Relaxed crystal structures

As4S3 (R3), relaxed in r2SCAN:
{"group": "R3", "cell": {"a": 11.479, "c": 4.518}, "sites": [["As", "3a", 0, 0, 0.005], ["As", "9b", 0.3622, 0.1126, 0.0087], ["S", "9b", 0.1961, 0.1274, 0.2582]]}

As4S (C2/c), relaxed in r2SCAN:
{"group": "C2/c", "cell": {"a": 11.285, "b": 5.251, "c": 9.109, "beta": 113.13}, "sites": [["S", "4e", 0, 0.2682, 0.25], ["As", "8f", 0.1213, 0.5362, 0.1719], ["As", "8f", 0.1886, 0.143, 0.0694]]}

As4S (Cmcm), relaxed in r2SCAN:
{"group": "Cmcm", "cell": {"a": 3.629, "b": 9.843, "c": 15.478}, "sites": [["As", "8f", 0, 0.0879, 0.0572], ["As", "8f", 0, 0.4742, 0.1409], ["S", "4c", 0, 0.6269, 0.25]]}

As2S (C2/c), relaxed in r2SCAN:
{"group": "C2/c", "cell": {"a": 13.103, "b": 6.036, "c": 9.429, "beta": 108.86}, "sites": [["As", "8f", 0.0724, 0.8952, 0.0929], ["As", "8f", 0.7906, 0.0661, 0.042], ["S", "8f", 0.1343, 0.2085, 0.2265]]}

As2S (I212121), relaxed in r2SCAN:
{"group": "I2_12_12_1", "cell": {"a": 5.221, "b": 10.019, "c": 5.922}, "sites": [["As", "8d", 0.1976, 0.1794, 0.2122], ["S", "4a", 0.94, 0, 0.25]]}

Co2S3 (R-3c), relaxed in r2SCAN:
{"group": "R-3c", "cell": {"a": 5.664, "c": 15.064}, "sites": [["Co", "12c", 0, 0, 0.3492], ["S", "18e", 0.3031, 0, 0.25]]}
